Relaxed structures from a DFT study of interstitial H near the interface of SiO2 on Si(001) (model 2)

They can include metastable forms and reference structures, such as a clean host or a free molecule. Learned potentials proposed many of the starting structures, and made any amorphous part.

A periodic cell (H7O84Si167, charge +1), relaxed in r2SCAN:
258
Lattice="12.1738 0 0 0 12.1738 0 0.0833 -0.0539 29.9199" pbc="T T T"
H 12.134 8.19 0.037
H 10.424 11.725 0.085
Si 9.068 6.928 0.185
Si 6.931 10.706 0.58
Si 4.121 5.259 0.662
O 7.874 7.932 0.663
Si 1.059 0.454 0.859
O 8.605 5.554 0.902
O 3.892 6.813 1.047
H 3.531 1.256 1.129
Si 10.075 2.975 1.062
Si 11.178 7.714 1.051
O 2.147 11.443 1.135
Si 4.915 1.785 1.222
Si 0.031 4.081 1.195
Si 11.087 11.678 1.481
O 3.011 9.1 1.885
Si 7.317 8.8 1.959
Si 6.141 0.082 2.231
Si 8.739 4.567 2.206
Si 1.169 2.368 2.321
Si 4.75 3.779 2.374
Si 12.065 6.047 2.449
Si 3.553 7.644 2.411
Si 10.982 9.583 2.45
Si 9.913 1.175 2.519
Si 2.551 10.563 2.458
Si 6.755 4.267 3.532
Si 5.588 7.983 3.521
Si 9.024 9.174 3.631
Si 4.367 11.494 3.642
Si 7.929 0.649 3.662
Si 2.987 3.023 3.701
Si 1.804 6.67 3.692
Si 10.277 5.443 3.799
Si 0.641 10.229 3.802
Si 11.673 1.821 3.888
Si 6.145 6.113 4.905
Si 3.689 1.169 4.989
Si 7.315 2.479 5
Si 9.645 7.329 5.041
Si 4.957 9.706 5.028
Si 8.501 10.981 5.032
Si 2.401 4.849 5.064
Si 0.058 12.103 5.131
Si 10.979 3.661 5.163
Si 1.223 8.429 5.151
Si 4.302 5.478 6.317
Si 1.905 0.558 6.424
Si 5.498 1.828 6.364
Si 9.122 3.03 6.432
Si 7.867 6.696 6.412
Si 11.508 7.882 6.426
Si 3.104 9.091 6.398
Si 6.715 10.35 6.421
Si 10.347 11.534 6.409
Si 0.626 4.27 6.492
Si 6.105 0.007 7.748
Si 4.889 3.657 7.726
Si 3.685 7.271 7.747
Si 9.747 1.189 7.767
Si 1.255 2.395 7.775
Si 8.509 4.867 7.773
Si 12.15 6.088 7.821
Si 7.291 8.521 7.779
Si 10.946 9.719 7.783
Si 2.491 10.913 7.778
Si 7.93 0.579 9.119
Si 11.592 1.773 9.124
Si 3.073 3.032 9.121
Si 6.696 4.246 9.133
Si 1.84 6.711 9.125
Si 5.47 7.914 9.137
Si 9.119 9.114 9.133
Si 0.628 10.325 9.117
Si 4.3 11.566 9.127
Si 10.328 5.458 9.16
Si 3.673 1.198 10.498
Si 7.296 2.385 10.473
Si 10.951 3.595 10.469
Si 2.447 4.869 10.461
Si 6.103 6.096 10.482
Si 9.734 7.311 10.498
Si 1.232 8.53 10.512
Si 4.877 9.752 10.498
Si 8.535 10.94 10.498
Si 12.201 12.127 10.515
Si 9.124 2.956 11.82
Si 0.607 4.245 11.794
Si 4.278 5.477 11.821
Si 6.703 10.363 11.849
Si 1.865 0.56 11.879
Si 5.49 1.786 11.872
Si 7.916 6.726 11.857
Si 11.551 7.934 11.86
Si 3.05 9.181 11.872
Si 10.37 11.498 11.877
Si 1.254 2.435 13.144
Si 8.504 4.82 13.097
Si 12.127 6.064 13.135
Si 3.692 7.33 13.146
Si 9.717 1.13 13.216
Si 4.907 3.652 13.18
Si 7.356 8.595 13.226
Si 10.984 9.716 13.33
Si 6.039 12.121 13.268
Si 2.434 10.939 13.354
Si 1.805 6.732 14.383
Si 11.604 1.79 14.456
Si 3.086 3.032 14.505
Si 6.744 4.262 14.532
Si 10.275 5.422 14.469
Si 5.521 7.953 14.515
Si 7.875 0.512 14.603
Si 9.139 9.16 14.713
Si 0.602 10.341 14.771
Si 4.271 11.496 14.753
Si 2.545 4.975 15.695
Si 10.973 3.595 15.781
Si 6.354 6.196 15.822
Si 7.401 2.438 15.854
Si 9.405 7.106 15.878
Si 12.152 0.137 16.022
Si 3.669 1.276 15.966
Si 1.159 8.343 15.976
Si 4.861 9.564 16.117
Si 8.488 10.979 16.165
O 7.87 6.646 16.439
Si 0.611 4.477 16.954
Si 4.222 6.027 17.036
Si 11.488 7.282 17.137
Si 5.567 1.981 17.203
Si 9.351 2.599 17.188
Si 10.102 0.271 17.253
Si 1.797 0.899 17.347
Si 3.212 8.22 17.291
Si 6.745 9.953 17.55
O 12.127 5.848 17.607
O 5.311 3.325 18.084
H 2.164 11.941 18.236
O 6.034 0.843 18.257
Si 1.455 2.986 18.511
O 11.334 8.083 18.536
O 9.13 3.37 18.645
Si 4.26 4.391 18.703
O 3.003 8.54 18.893
O 2.883 3.594 19.04
Si 6.022 11.604 19.028
O 9.886 10.16 19.183
O 8.828 7.834 19.422
Si 7.275 8.382 19.351
Si 10.482 11.649 19.411
O 6.244 7.114 19.487
Si 10.232 8.639 19.555
O 4.529 11.384 19.635
O 0.461 2.9 19.791
O 12.054 11.66 19.867
O 4.865 4.928 20.104
Si 8.893 3.21 20.243
O 7.062 11.691 20.274
O 7.882 1.981 20.506
Si 2.936 8.337 20.5
Si 5.367 6.363 20.647
H 7.054 9.191 20.572
O 9.645 0.073 20.668
O 2.32 0.032 20.809
O 1.435 7.922 20.936
Si 8.114 0.471 21.033
O 10.3 2.891 20.968
O 8.23 4.504 20.968
O 4.061 7.267 20.992
O 10.958 8.658 20.99
Si 3.648 11.278 20.98
Si 11.883 2.735 21.201
O 3.242 9.741 21.223
Si 0.744 12.092 21.18
Si 12.191 7.901 21.715
O 0.144 1.292 21.782
O 11.724 6.358 21.78
O 6.299 6.008 21.934
O 4.536 11.729 22.248
O 0.13 3.833 22.294
Si 7.326 4.796 22.293
O 0.658 10.961 22.308
H 7.93 0.357 22.483
O 6.567 3.425 22.744
Si 12.011 5.275 22.929
O 0.109 8.606 23.185
O 8.233 5.231 23.572
Si 12.212 10.183 23.559
O 1.148 5.775 23.711
Si 4.571 0.025 23.785
O 4.939 1.591 23.772
O 10.697 10.725 23.781
O 10.811 5.306 23.997
Si 6.1 2.652 24.088
O 3.117 11.926 24.448
Si 9.421 4.794 24.585
O 9.547 3.178 24.693
O 5.685 11.419 24.652
O 7.321 1.854 24.816
O 8.191 10.649 24.78
O 5.576 6.371 24.945
O 0.938 10.475 24.887
O 3.22 5.19 25.026
O 6.303 8.894 24.952
Si 9.716 11.103 25.006
O 5.496 3.755 25.097
O 9.663 0.544 25.211
Si 1.635 5.386 25.182
Si 6.709 10.404 25.346
Si 8.83 1.923 25.404
Si 4.733 5.105 25.494
Si 2.36 10.968 25.496
O 0.956 3.961 25.608
Si 6.033 7.609 25.874
O 3.299 9.703 25.876
O 9.201 5.451 26.056
O 1.262 6.609 26.189
O 10.298 10.205 26.226
O 2.892 2.381 26.541
O 7.371 7.243 26.705
O 0.43 1.543 26.842
Si 1.373 2.888 26.755
O 4.858 7.92 26.943
O 2.105 11.711 26.912
O 8.775 2.249 26.992
O 6.664 10.537 26.99
H 3.629 2.666 27.092
O 4.723 5.179 27.113
Si 8.27 6.018 27.247
Si 3.714 8.995 27.278
O 12.007 8.504 27.496
Si 1.083 7.42 27.577
Si 11.123 9.872 27.555
Si 0.88 0.221 27.696
O 7.301 4.806 27.744
O 2.412 8.289 27.925
O 11.957 11.217 27.918
O 5.404 2.926 28.062
O 1.185 3.682 28.137
Si 5.764 4.516 28.137
O 5.5 0.302 28.276
O 4.385 10.066 28.314
Si 5.795 10.874 28.339
O 9.1 0.097 28.39
Si 8.832 1.712 28.49
O 9.143 6.588 28.498
O 0.907 6.27 28.726
O 9.953 9.753 28.734
Si 5.841 1.698 29.035
O 1.26 0.743 29.191
O 7.438 1.87 29.28
Si 1.324 4.783 29.284
O 9.912 2.508 29.388
Si 9.149 11.003 29.399
O 5.502 5.121 29.605
O 2.887 4.737 29.761

A periodic cell (H7O84Si167, charge +1), relaxed in r2SCAN:
258
Lattice="12.1738 0 0 0 12.1738 0 0.0833 -0.0539 29.9199" pbc="T T T"
H 12.021 8.143 0.029
Si 9.023 6.888 0.243
Si 6.983 10.741 0.553
Si 4.099 5.244 0.661
O 7.849 7.931 0.663
Si 0.957 0.42 0.818
O 8.533 5.527 0.939
O 3.84 6.793 1.048
H 3.522 1.231 1.087
Si 10.059 2.994 1.089
Si 11.14 7.71 1.137
O 2.044 11.415 1.132
Si 4.906 1.761 1.209
Si 0.022 4.082 1.206
Si 10.936 11.633 1.284
O 2.974 9.093 1.875
Si 7.3 8.83 1.956
Si 6.125 0.059 2.228
Si 1.131 2.332 2.305
Si 8.711 4.549 2.254
Si 4.725 3.753 2.366
Si 3.526 7.642 2.408
Si 9.906 1.14 2.486
Si 12.053 6.022 2.487
Si 10.976 9.634 2.483
Si 2.506 10.556 2.451
Si 5.569 7.987 3.509
Si 7.917 0.649 3.646
Si 6.719 4.25 3.55
Si 9.012 9.178 3.634
Si 4.336 11.486 3.624
Si 2.954 2.997 3.686
Si 1.792 6.671 3.711
Si 10.251 5.44 3.828
Si 0.632 10.216 3.83
Si 11.639 1.802 3.877
Si 6.121 6.114 4.902
Si 3.667 1.155 4.984
Si 7.295 2.462 5.006
Si 4.929 9.703 5.022
Si 8.479 10.984 5.03
Si 2.381 4.828 5.057
Si 9.627 7.335 5.053
Si 0.038 12.096 5.134
Si 10.959 3.641 5.166
Si 1.21 8.421 5.174
Si 4.281 5.469 6.315
Si 1.884 0.552 6.425
Si 5.475 1.815 6.364
Si 9.1 3.021 6.437
Si 7.844 6.692 6.413
Si 11.49 7.877 6.439
Si 3.093 9.083 6.409
Si 6.692 10.348 6.415
Si 10.326 11.53 6.412
Si 0.607 4.259 6.491
Si 4.873 3.649 7.724
Si 6.085 -0.001 7.751
Si 9.73 1.182 7.772
Si 1.241 2.388 7.778
Si 8.491 4.862 7.773
Si 12.133 6.078 7.823
Si 3.67 7.261 7.752
Si 7.271 8.52 7.777
Si 10.928 9.718 7.788
Si 2.474 10.91 7.782
Si 7.912 0.573 9.121
Si 11.577 1.768 9.127
Si 3.059 3.028 9.123
Si 6.679 4.239 9.134
Si 1.824 6.704 9.127
Si 5.455 7.907 9.14
Si 9.1 9.11 9.133
Si 0.613 10.322 9.121
Si 4.282 11.56 9.131
Si 10.311 5.451 9.162
Si 3.661 1.194 10.501
Si 7.282 2.38 10.475
Si 10.937 3.59 10.472
Si 2.434 4.864 10.464
Si 6.092 6.09 10.484
Si 9.72 7.307 10.498
Si 1.218 8.525 10.513
Si 4.863 9.746 10.501
Si 8.52 10.935 10.5
Si 12.189 12.123 10.518
Si 9.111 2.952 11.822
Si 0.595 4.241 11.796
Si 4.266 5.473 11.824
Si 1.853 0.556 11.883
Si 5.478 1.783 11.876
Si 7.904 6.721 11.859
Si 11.539 7.929 11.861
Si 3.037 9.176 11.875
Si 6.69 10.358 11.852
Si 10.357 11.494 11.879
Si 1.244 2.432 13.146
Si 8.496 4.817 13.1
Si 12.117 6.061 13.138
Si 3.681 7.326 13.149
Si 9.707 1.127 13.218
Si 4.897 3.649 13.183
Si 7.347 8.591 13.228
Si 10.975 9.712 13.331
Si 6.029 12.118 13.272
Si 2.425 10.936 13.357
Si 1.795 6.729 14.387
Si 11.594 1.786 14.457
Si 3.077 3.029 14.507
Si 6.736 4.26 14.534
Si 10.266 5.419 14.473
Si 5.513 7.949 14.517
Si 7.866 0.51 14.606
Si 9.132 9.156 14.713
Si 0.594 10.338 14.774
Si 4.263 11.493 14.758
Si 2.538 4.973 15.698
Si 10.968 3.592 15.783
Si 6.348 6.194 15.824
Si 7.396 2.438 15.858
Si 9.397 7.104 15.882
Si 12.146 0.136 16.024
Si 3.663 1.276 15.969
Si 1.153 8.34 15.981
Si 4.857 9.561 16.12
Si 8.487 10.976 16.164
O 7.863 6.645 16.444
Si 0.606 4.474 16.957
Si 4.217 6.023 17.038
Si 11.482 7.279 17.142
Si 5.563 1.983 17.204
Si 9.348 2.597 17.19
Si 10.099 0.269 17.257
Si 3.208 8.216 17.293
Si 1.791 0.899 17.35
Si 6.748 9.947 17.546
O 12.12 5.844 17.61
O 5.309 3.322 18.094
H 2.156 11.938 18.236
O 6.032 0.841 18.253
Si 1.453 2.987 18.515
O 11.332 8.075 18.545
O 9.136 3.368 18.65
Si 4.259 4.391 18.709
O 3.002 8.53 18.898
O 2.881 3.595 19.047
Si 6.024 11.599 19.018
O 9.893 10.161 19.188
O 8.831 7.839 19.44
Si 7.276 8.382 19.354
Si 10.482 11.652 19.416
O 6.251 7.109 19.491
Si 10.237 8.641 19.563
O 4.529 11.368 19.615
O 0.464 2.908 19.8
O 12.053 11.665 19.879
O 4.865 4.929 20.111
Si 8.899 3.21 20.248
O 7.059 11.694 20.27
O 7.882 1.986 20.511
Si 2.941 8.332 20.505
H 7.044 9.194 20.572
O 9.642 0.073 20.672
Si 5.375 6.362 20.653
O 2.329 0.039 20.798
O 1.443 7.909 20.947
Si 8.11 0.472 21.031
O 10.303 2.884 20.977
O 8.246 4.51 20.972
O 4.073 7.272 21.002
O 10.97 8.667 20.997
Si 3.652 11.276 20.963
Si 11.888 2.739 21.21
O 3.237 9.743 21.221
Si 0.756 12.101 21.181
Si 12.198 7.902 21.721
O 0.158 1.297 21.791
O 11.712 6.365 21.799
O 6.312 6.008 21.939
O 4.554 11.733 22.219
O 0.127 3.839 22.305
Si 7.349 4.807 22.3
O 0.689 10.972 22.315
H 7.921 0.356 22.48
O 6.598 3.434 22.758
Si 12.021 5.282 22.942
O 0.127 8.614 23.19
O 8.266 5.249 23.573
Si 0.065 10.191 23.557
O 1.175 5.792 23.694
Si 4.591 0.022 23.756
O 4.963 1.587 23.753
O 10.723 10.734 23.776
O 10.843 5.312 24.036
Si 6.119 2.647 24.087
O 3.131 11.923 24.411
Si 9.438 4.812 24.605
O 5.694 11.406 24.625
O 9.55 3.197 24.725
O 8.204 10.667 24.744
O 7.336 1.847 24.82
O 6.343 8.889 24.947
O 0.952 10.478 24.9
O 3.279 5.252 24.991
O 5.673 6.347 24.971
Si 9.721 11.124 24.974
O 5.504 3.738 25.101
O 9.686 0.558 25.196
Si 1.691 5.409 25.156
Si 6.727 10.409 25.33
Si 8.84 1.928 25.416
Si 4.778 5.106 25.496
Si 2.393 10.975 25.479
O 1.038 3.974 25.577
Si 6.081 7.614 25.883
O 3.327 9.708 25.86
O 9.213 5.479 26.074
O 1.305 6.615 26.182
O 10.282 10.219 26.214
O 2.931 2.42 26.632
O 7.41 7.286 26.748
O 0.479 1.568 26.799
Si 1.404 2.926 26.76
O 4.874 7.91 26.919
O 2.164 11.737 26.888
O 8.783 2.216 27.006
O 6.695 10.553 26.967
O 4.733 5.164 27.116
H 3.665 2.736 27.17
Si 8.289 6.038 27.274
Si 3.751 9.004 27.263
Si 11.231 9.913 27.445
O 12.044 8.516 27.465
Si 1.132 7.421 27.568
Si 0.942 0.263 27.661
O 7.313 4.835 27.764
O 12.013 11.247 27.841
O 2.442 8.309 27.914
O 5.458 2.929 28.078
O 1.109 3.727 28.118
O 5.506 0.303 28.25
Si 5.778 4.524 28.154
O 4.431 10.062 28.297
Si 5.839 10.881 28.333
O 9.302 0.136 28.491
Si 8.883 1.72 28.518
O 9.162 6.594 28.543
O 0.929 6.301 28.732
O 10.037 9.783 28.716
Si 5.869 1.678 29.035
O 1.281 0.756 29.166
O 7.469 1.79 29.287
Si 1.308 4.796 29.289
H 10.14 8.975 29.259
O 9.884 2.635 29.392
O 5.491 5.134 29.613
O 2.881 4.712 29.73
Si 9.339 11.198 29.686

A periodic cell (H7O84Si167, charge +1), relaxed in r2SCAN:
258
Lattice="12.1738 0 0 0 12.1738 0 0.0833 -0.0539 29.9199" pbc="T T T"
H 12.141 8.2 0.045
Si 9.073 7.008 0.213
H 8.213 11.001 0.272
O 7.904 8.081 0.617
Si 4.077 5.263 0.652
Si 6.632 10.685 0.674
Si 1.006 0.443 0.823
O 8.523 5.698 0.992
O 3.804 6.812 1.037
H 3.494 1.312 1.055
Si 10.017 3.071 1.064
Si 11.182 7.764 1.079
Si 4.883 1.816 1.213
Si 0.006 4.108 1.202
O 2.091 11.443 1.157
Si 11.002 11.682 1.342
O 2.995 9.116 1.901
Si 7.276 8.805 1.975
Si 8.697 4.642 2.236
Si 6.025 0.11 2.294
Si 1.121 2.361 2.301
Si 9.874 1.195 2.444
Si 4.708 3.799 2.376
Si 3.51 7.643 2.413
Si 12.044 6.071 2.461
Si 10.976 9.642 2.47
Si 2.496 10.566 2.48
Si 6.717 4.277 3.543
Si 5.551 7.958 3.524
Si 7.904 0.655 3.633
Si 9.005 9.199 3.628
Si 2.939 3.023 3.692
Si 1.774 6.679 3.712
Si 4.282 11.505 3.695
Si 10.259 5.465 3.819
Si 0.611 10.223 3.838
Si 11.615 1.818 3.858
Si 6.111 6.111 4.926
Si 3.636 1.19 5.016
Si 7.285 2.477 4.989
Si 9.619 7.351 5.048
Si 4.927 9.698 5.031
Si 8.469 10.998 5.027
Si 2.37 4.847 5.066
Si 0.019 12.116 5.126
Si 10.951 3.659 5.155
Si 1.202 8.431 5.177
Si 4.268 5.476 6.329
Si 1.854 0.573 6.438
Si 5.469 1.834 6.364
Si 9.092 3.034 6.426
Si 7.842 6.705 6.417
Si 11.48 7.891 6.44
Si 3.083 9.09 6.415
Si 6.687 10.356 6.418
Si 10.315 11.545 6.41
Si 0.593 4.271 6.492
Si 6.076 0.012 7.748
Si 4.865 3.659 7.734
Si 9.718 1.197 7.769
Si 1.222 2.406 7.79
Si 8.484 4.871 7.772
Si 12.12 6.09 7.824
Si 3.661 7.271 7.761
Si 7.266 8.53 7.782
Si 10.918 9.732 7.788
Si 2.462 10.923 7.78
Si 7.903 0.584 9.12
Si 11.56 1.779 9.133
Si 3.048 3.036 9.128
Si 6.673 4.251 9.137
Si 1.812 6.712 9.13
Si 5.449 7.917 9.143
Si 9.094 9.121 9.136
Si 0.603 10.331 9.122
Si 4.272 11.572 9.128
Si 10.301 5.459 9.164
Si 3.651 1.202 10.503
Si 7.274 2.39 10.476
Si 10.926 3.6 10.478
Si 2.425 4.873 10.467
Si 6.085 6.1 10.487
Si 9.712 7.316 10.499
Si 1.209 8.534 10.514
Si 4.854 9.758 10.499
Si 8.512 10.947 10.5
Si 12.179 12.133 10.519
Si 9.101 2.959 11.826
Si 0.587 4.248 11.799
Si 4.259 5.482 11.824
Si 1.844 0.563 11.884
Si 5.47 1.791 11.876
Si 7.897 6.73 11.861
Si 11.531 7.936 11.863
Si 3.029 9.185 11.873
Si 6.681 10.367 11.851
Si 10.349 11.501 11.88
Si 1.238 2.439 13.147
Si 8.488 4.826 13.102
Si 12.111 6.069 13.14
Si 3.674 7.335 13.148
Si 9.7 1.133 13.219
Si 4.89 3.657 13.183
Si 7.338 8.599 13.228
Si 10.968 9.719 13.331
Si 6.021 12.126 13.271
Si 2.418 10.942 13.358
Si 1.79 6.735 14.388
Si 11.589 1.791 14.456
Si 3.071 3.036 14.508
Si 6.728 4.267 14.535
Si 10.26 5.424 14.474
Si 5.505 7.956 14.518
Si 7.859 0.514 14.605
Si 9.125 9.161 14.711
Si 0.588 10.342 14.774
Si 4.256 11.499 14.758
Si 2.534 4.979 15.699
Si 10.963 3.596 15.783
Si 6.34 6.2 15.825
Si 7.39 2.443 15.855
Si 9.391 7.109 15.882
Si 12.141 0.141 16.022
Si 3.658 1.281 15.968
Si 1.149 8.346 15.982
Si 4.849 9.566 16.122
Si 8.48 10.979 16.161
O 7.856 6.651 16.443
Si 0.602 4.478 16.957
Si 4.212 6.027 17.042
Si 11.478 7.283 17.139
Si 5.559 1.986 17.203
Si 9.343 2.597 17.186
Si 10.093 0.269 17.252
Si 1.787 0.903 17.349
Si 3.202 8.22 17.299
Si 6.743 9.947 17.543
O 12.113 5.847 17.607
O 5.305 3.325 18.093
O 6.033 0.843 18.248
H 2.156 11.941 18.232
Si 1.45 2.99 18.516
O 11.332 8.08 18.541
O 9.129 3.365 18.646
Si 4.257 4.394 18.712
O 2.995 8.531 18.904
O 2.878 3.599 19.047
Si 6.024 11.601 19.013
O 9.893 10.159 19.19
Si 7.274 8.382 19.35
O 8.828 7.838 19.43
Si 10.482 11.651 19.408
O 6.248 7.111 19.489
Si 10.234 8.638 19.562
O 4.529 11.371 19.61
O 0.462 2.906 19.799
O 12.056 11.67 19.857
O 4.866 4.93 20.113
Si 8.895 3.206 20.244
O 7.063 11.69 20.26
O 7.877 1.983 20.511
Si 2.941 8.334 20.512
H 7.046 9.194 20.568
O 9.645 0.076 20.664
Si 5.376 6.363 20.654
O 2.331 0.035 20.797
Si 8.112 0.468 21.026
O 10.3 2.875 20.969
O 8.247 4.51 20.964
O 4.073 7.271 21.004
O 1.443 7.916 20.959
O 10.963 8.651 20.996
Si 3.659 11.278 20.963
Si 11.883 2.728 21.207
O 3.25 9.744 21.224
Si 0.755 12.092 21.168
Si 12.194 7.898 21.729
O 0.154 1.285 21.782
O 11.724 6.357 21.809
O 6.319 6.011 21.937
O 4.57 11.741 22.212
O 0.116 3.823 22.307
Si 7.355 4.806 22.295
O 0.678 10.948 22.284
H 7.924 0.344 22.474
O 6.594 3.435 22.742
Si 12.029 5.268 22.947
O 0.107 8.613 23.196
Si 12.223 10.196 23.544
O 8.279 5.236 23.567
O 1.2 5.748 23.688
O 10.712 10.763 23.747
Si 4.601 0.023 23.752
O 4.963 1.592 23.757
O 10.856 5.307 24.047
Si 6.138 2.638 24.074
O 3.143 11.905 24.397
Si 9.447 4.809 24.61
O 5.705 11.414 24.628
O 9.562 3.194 24.738
O 7.362 1.817 24.768
O 8.214 10.681 24.798
O 0.95 10.496 24.872
O 3.317 5.19 24.962
O 5.687 6.348 24.974
O 6.347 8.903 24.968
Si 9.748 11.118 24.992
O 5.567 3.73 25.113
Si 1.729 5.348 25.141
O 9.709 0.555 25.232
Si 8.845 1.919 25.411
Si 6.73 10.422 25.352
Si 4.811 5.089 25.491
Si 2.396 10.952 25.456
O 1.08 3.912 25.564
O 3.304 9.658 25.822
Si 6.091 7.615 25.888
O 9.212 5.481 26.073
O 1.352 6.543 26.175
O 10.35 10.179 26.17
O 2.953 2.37 26.681
O 0.503 1.517 26.795
Si 1.422 2.878 26.766
O 7.42 7.295 26.751
O 4.882 7.903 26.924
O 2.206 11.708 26.875
O 8.712 2.229 26.997
O 6.655 10.583 26.996
O 4.749 5.146 27.111
H 3.683 2.752 27.179
Si 3.721 8.967 27.233
Si 8.31 6.057 27.283
O 12.06 8.45 27.395
Si 1.126 7.372 27.54
Si 11.22 9.834 27.465
Si 0.969 0.205 27.651
O 7.332 4.861 27.794
O 12.067 11.174 27.824
O 2.44 8.253 27.901
O 5.525 2.935 28.1
O 1.102 3.688 28.115
Si 5.799 4.538 28.165
O 5.408 0.312 28.276
O 4.358 10.055 28.269
Si 5.741 10.896 28.318
O 9.456 0.206 28.436
Si 8.883 1.737 28.502
O 9.188 6.611 28.536
O 0.906 6.265 28.714
O 10.118 9.784 28.699
Si 5.871 1.667 29.05
O 1.299 0.72 29.157
O 7.478 1.628 29.285
Si 1.296 4.772 29.275
O 9.81 2.729 29.37
Si 9.795 11.181 29.456
O 5.477 5.155 29.615
O 2.872 4.703 29.72
